Relaxed surfaces of NiPt2Si3 (Pnma)

Miller indices refer to the conventional cell with roughly a = 5.4 Å, b = 10.5 Å, c = 5.8 Å. A slab's termination, or an adsorbate's site, needn't be the most stable one. Unless it was free, the lattice is the bulk crystal's, which may come from another functional.

A (031) slab (16 Ni, 32 Pt and 48 Si atoms), relaxed in r2SCAN:
96
Lattice="5.4474 0 0 0 20.471 0 0 0 25.4859" pbc="T T F"
Si 3.701 10.2 7.254
Si 4.47 20.435 7.254
Si 3.674 3.534 7.428
Si 4.5 6.703 7.373
Si 4.497 13.77 7.428
Si 3.671 16.938 7.373
Pt 2.712 1.399 8.222
Ni 5.417 4.802 8.245
Pt 2.766 8.133 8.225
Pt 0.011 11.634 8.222
Ni 2.755 15.038 8.245
Pt 5.405 18.369 8.225
Pt 5.397 2.061 8.352
Pt 2.774 12.296 8.352
Ni 2.835 5.414 8.506
Pt 5.444 8.815 8.468
Ni 5.336 15.65 8.506
Pt 2.727 19.05 8.468
Si 1.721 3.512 9.05
Si 1.004 6.685 9.057
Si 1.003 13.747 9.05
Si 1.719 16.92 9.057
Si 0.931 0.001 9.202
Si 1.793 10.237 9.202
Si 4.446 5.185 10.199
Si 3.725 15.42 10.199
Si 3.725 1.66 10.327
Si 3.768 8.742 10.321
Si 4.446 11.895 10.327
Si 4.404 18.978 10.321
Pt 5.406 3.144 11.141
Pt 2.746 6.628 11.106
Ni 0.065 10.024 11.149
Pt 2.765 13.379 11.141
Pt 5.425 16.863 11.106
Ni 2.658 20.26 11.149
Pt 0.03 7.207 11.344
Pt 2.694 17.442 11.344
Ni 5.409 0.336 11.359
Pt 2.674 3.761 11.383
Ni 2.762 10.572 11.359
Pt 0.049 13.996 11.383
Si 1.712 1.628 12.148
Si 1.012 11.863 12.148
Si 1.755 8.676 12.16
Si 0.969 18.912 12.16
Si 0.963 5.169 12.317
Si 1.761 15.405 12.317
Si 3.687 0.048 13.169
Si 4.484 10.284 13.169
Si 4.435 3.59 13.338
Si 3.693 6.776 13.326
Si 3.736 13.825 13.338
Si 4.479 17.012 13.326
Pt 5.398 1.456 14.103
Ni 2.685 4.881 14.127
Pt 5.418 8.246 14.142
Pt 2.773 11.692 14.103
Ni 0.039 15.116 14.127
Pt 2.754 18.482 14.142
Pt 2.682 2.073 14.345
Ni 5.382 5.428 14.337
Pt 0.041 12.309 14.345
Ni 2.789 15.664 14.337
Pt 2.702 8.825 14.38
Pt 0.022 19.06 14.38
Si 1.001 3.557 15.159
Si 1.68 6.71 15.165
Si 1.723 13.793 15.159
Si 1.044 16.946 15.165
Si 1.722 0.032 15.287
Si 1.002 10.268 15.287
Si 3.655 5.216 16.284
Si 4.516 15.452 16.284
Si 4.444 1.706 16.436
Si 4.443 8.768 16.429
Si 3.727 11.941 16.436
Si 3.728 19.003 16.429
Pt 0.003 6.638 17.018
Ni 2.612 10.038 16.98
Pt 2.721 16.873 17.018
Ni 0.111 20.274 16.98
Pt 2.673 3.157 17.134
Pt 0.051 13.392 17.134
Ni 2.693 0.415 17.241
Ni 0.031 10.65 17.241
Pt 5.436 3.818 17.263
Pt 2.681 7.319 17.26
Pt 2.735 14.054 17.263
Pt 0.042 17.555 17.26
Si 0.95 1.683 18.057
Si 0.948 8.75 18.113
Si 1.774 11.918 18.057
Si 1.776 18.985 18.113
Si 1.747 5.253 18.232
Si 0.977 15.488 18.232

A (021) slab (12 Ni, 24 Pt and 36 Si atoms), relaxed in r2SCAN:
72
Lattice="5.4474 0 0 0 15.7431 0 0 0 26.4081" pbc="T T F"
Si 3.647 4.607 7.268
Si 4.478 7.91 7.743
Pt 2.577 2.427 7.845
Pt 5.324 3.13 7.981
Ni 5.368 5.881 8.226
Si 3.726 11.378 8.3
Si 0.746 0.903 8.42
Ni 2.818 6.392 8.604
Si 1.66 4.446 8.785
Pt 2.764 9.161 8.843
Si 4.584 14.979 9.079
Pt 0.002 9.806 9.216
Si 0.994 7.569 9.368
Pt 0.044 12.667 9.456
Si 3.891 2.212 9.705
Pt 2.815 13.262 9.672
Ni 2.677 0.329 10.023
Si 4.443 5.834 10.238
Si 1.802 11.079 10.18
Ni 5.441 0.79 10.7
Si 1.062 14.504 10.75
Pt 5.394 3.658 10.86
Si 3.766 9.331 11.015
Pt 2.66 4.21 11.079
Pt 2.75 7.099 11.399
Si 1.774 1.963 11.462
Si 4.44 12.463 11.58
Pt 0.038 7.634 11.721
Si 3.676 0.224 12.143
Ni 0.058 10.458 12.052
Si 0.99 5.444 12.322
Ni 2.763 10.953 12.359
Pt 2.757 13.768 12.683
Si 1.75 8.937 12.806
Pt 0.04 14.324 12.984
Si 4.432 3.658 13.059
Si 1.016 12.085 13.349
Pt 5.407 1.419 13.424
Si 3.697 6.806 13.603
Pt 2.69 1.975 13.725
Ni 2.684 4.791 14.049
Si 4.458 10.299 14.086
Si 1.771 15.519 14.265
Ni 5.389 5.285 14.356
Pt 5.409 8.109 14.687
Si 1.007 3.28 14.829
Si 3.674 13.78 14.947
Pt 2.698 8.644 15.009
Pt 2.788 11.533 15.329
Si 1.681 6.412 15.393
Pt 0.053 12.085 15.548
Si 4.385 1.24 15.658
Ni 0.007 14.953 15.708
Si 3.645 4.664 16.228
Si 1.004 9.909 16.17
Ni 2.771 15.414 16.385
Pt 2.632 2.481 16.736
Si 1.557 13.531 16.703
Pt 5.404 3.076 16.953
Si 4.453 8.174 17.04
Pt 5.445 5.937 17.192
Si 0.864 0.764 17.329
Pt 2.684 6.582 17.565
Si 3.788 11.297 17.623
Ni 2.629 9.351 17.805
Si 4.701 14.84 17.988
Si 1.722 4.365 18.108
Ni 0.08 9.862 18.182
Pt 0.123 12.613 18.427
Pt 2.87 13.316 18.563
Si 0.97 7.833 18.665
Si 1.801 11.136 19.14

A (230) slab (20 Ni, 40 Pt and 60 Si atoms), relaxed in r2SCAN:
120
Lattice="5.8518 0 0 0 26.6562 0 0 0 24.666" pbc="T T F"
Si 5.519 6.541 7.327
Si 3.89 10.914 7.323
Si 3.259 19.869 7.327
Si 4.888 24.242 7.323
Si 3.796 1.977 7.377
Si 4.981 15.305 7.377
Pt 4.809 4.217 7.736
Pt 4.172 8.521 7.657
Ni 4.781 13.011 7.654
Pt 3.969 17.545 7.736
Pt 4.605 21.849 7.657
Ni 3.996 26.339 7.654
Pt 1.91 1.088 8.619
Si 2.304 7.377 8.614
Pt 2.028 10.014 8.577
Pt 1.016 14.416 8.619
Si 0.622 20.705 8.614
Pt 0.898 23.342 8.577
Si 0.568 11.933 8.659
Si 2.358 25.261 8.659
Ni 1.077 5.445 8.787
Ni 1.849 18.773 8.787
Si 0.667 3.1 8.905
Si 2.259 16.429 8.905
Si 5.408 0.546 9.07
Si 3.37 13.874 9.07
Si 5.524 9.575 9.208
Si 3.254 22.903 9.208
Si 3.17 4.822 9.287
Si 5.608 18.15 9.287
Pt 4.639 6.667 9.711
Ni 4.205 11.417 9.691
Pt 4.138 19.995 9.711
Ni 4.572 24.745 9.691
Pt 4.087 2.501 9.891
Pt 4.691 15.829 9.891
Pt 1.102 8.275 10.645
Pt 1.824 21.603 10.645
Pt 1.925 12.688 10.662
Pt 1.001 26.017 10.662
Ni 1.797 3.749 10.87
Si 2.639 10.236 10.914
Ni 1.129 17.077 10.87
Si 0.287 23.564 10.914
Si 0.539 5.676 11.03
Si 2.387 19.004 11.03
Si 2.316 1.381 11.097
Si 0.609 14.709 11.097
Si 3.441 7.746 11.439
Si 5.456 12.063 11.408
Si 5.337 21.074 11.439
Si 3.321 25.391 11.408
Si 5.582 3.139 11.618
Si 3.195 16.467 11.618
Ni 4.746 9.671 11.659
Ni 4.032 22.999 11.659
Pt 4.043 5.006 11.838
Pt 4.735 18.334 11.838
Pt 4.631 0.709 11.919
Pt 4.147 14.037 11.919
Pt 1.221 10.949 12.747
Pt 1.705 24.277 12.747
Pt 1.809 6.652 12.828
Pt 1.117 19.98 12.828
Ni 1.106 1.987 13.007
Si 0.269 8.519 13.048
Ni 1.82 15.315 13.007
Si 2.656 21.848 13.048
Si 2.411 3.912 13.227
Si 0.515 17.24 13.227
Si 2.53 12.924 13.258
Si 0.396 26.252 13.258
Si 5.313 5.982 13.636
Si 3.535 10.277 13.569
Si 3.465 19.31 13.636
Si 5.242 23.605 13.569
Si 3.213 1.422 13.752
Ni 4.055 7.909 13.796
Si 5.565 14.75 13.752
Ni 4.722 21.237 13.796
Pt 4.75 3.383 14.021
Pt 4.85 12.298 14.004
Pt 4.028 16.711 14.021
Pt 3.927 25.626 14.004
Pt 1.765 9.157 14.775
Pt 1.161 22.485 14.775
Ni 1.646 0.241 14.975
Pt 1.212 4.991 14.955
Ni 1.28 13.569 14.975
Pt 1.714 18.319 14.955
Si 2.682 6.837 15.379
Si 0.244 20.165 15.379
Si 0.328 2.083 15.458
Si 2.598 15.412 15.458
Si 0.444 11.112 15.596
Si 2.482 24.44 15.596
Si 5.185 8.558 15.761
Si 3.593 21.886 15.761
Ni 4.775 6.213 15.879
Ni 4.002 19.541 15.879
Pt 3.942 10.571 16.047
Si 3.494 13.054 16.007
Pt 4.836 23.899 16.047
Si 5.284 26.382 16.007
Pt 3.824 1.645 16.089
Si 3.548 4.281 16.052
Pt 4.954 14.973 16.089
Si 5.23 17.609 16.052
Pt 1.043 7.441 16.93
Pt 1.883 20.769 16.93
Pt 1.679 3.138 17.009
Ni 1.855 11.976 17.012
Pt 1.246 16.466 17.009
Ni 1.07 25.304 17.012
Si 1.962 0.744 17.343
Si 0.333 5.117 17.339
Si 2.056 9.681 17.289
Si 0.964 14.072 17.343
Si 2.593 18.445 17.339
Si 0.87 23.009 17.289

A (011) slab (12 Ni, 24 Pt and 36 Si atoms), relaxed in r2SCAN:
72
Lattice="5.4474 0 0 0 12.0463 0 0 0 28.4901" pbc="T T F"
Si 0.687 2.593 7.447
Pt 2.504 4.256 7.41
Si 2.037 8.616 7.447
Pt 0.22 10.279 7.41
Si 4.662 0.583 7.516
Si 3.509 6.606 7.516
Pt 5.23 4.885 7.687
Pt 2.941 10.908 7.687
Ni 2.72 1.449 8.795
Ni 0.004 7.472 8.795
Si 3.923 3.343 8.991
Si 1.578 5.723 9.006
Si 4.248 9.366 8.991
Si 1.146 11.746 9.006
Ni 0.009 1.64 9.527
Ni 2.715 7.663 9.527
Pt 5.402 4.295 10.624
Pt 2.769 10.319 10.624
Si 3.679 0.556 10.699
Si 1.802 2.484 10.656
Si 4.492 6.579 10.699
Si 0.922 8.507 10.656
Pt 2.666 4.742 11.032
Pt 0.058 10.765 11.032
Pt 5.414 1.333 12.25
Pt 2.757 7.357 12.25
Si 0.981 5.45 12.621
Si 1.743 11.474 12.621
Si 4.415 3.545 12.685
Si 3.756 9.569 12.685
Pt 2.689 1.683 12.81
Pt 0.035 7.706 12.81
Ni 2.659 4.278 13.965
Ni 0.064 10.301 13.965
Si 4.485 0.305 14.244
Si 0.962 2.538 14.246
Si 3.686 6.328 14.244
Si 1.762 8.561 14.246
Ni 5.383 4.588 14.526
Ni 2.788 10.611 14.526
Pt 2.758 1.159 15.68
Pt 5.413 7.183 15.68
Si 1.692 5.32 15.805
Si 1.032 11.344 15.805
Si 3.704 3.415 15.869
Si 4.467 9.439 15.869
Pt 0.033 1.509 16.24
Pt 2.691 7.532 16.24
Pt 5.389 4.124 17.458
Pt 2.782 10.147 17.458
Si 3.646 0.359 17.834
Si 1.768 2.287 17.792
Si 4.526 6.382 17.834
Si 0.955 8.31 17.792
Pt 2.678 4.57 17.866
Pt 0.045 10.594 17.866
Ni 5.439 1.202 18.963
Ni 2.733 7.226 18.963
Si 4.302 3.143 19.484
Si 1.199 5.523 19.499
Si 3.869 9.166 19.484
Si 1.524 11.546 19.499
Ni 2.728 1.394 19.695
Ni 5.443 7.417 19.695
Pt 2.506 3.981 20.803
Pt 0.218 10.004 20.803
Si 4.76 0.25 21.043
Si 0.785 2.259 20.974
Si 3.411 6.273 21.043
Si 1.938 8.283 20.974
Pt 5.227 4.61 21.08
Pt 2.944 10.633 21.08
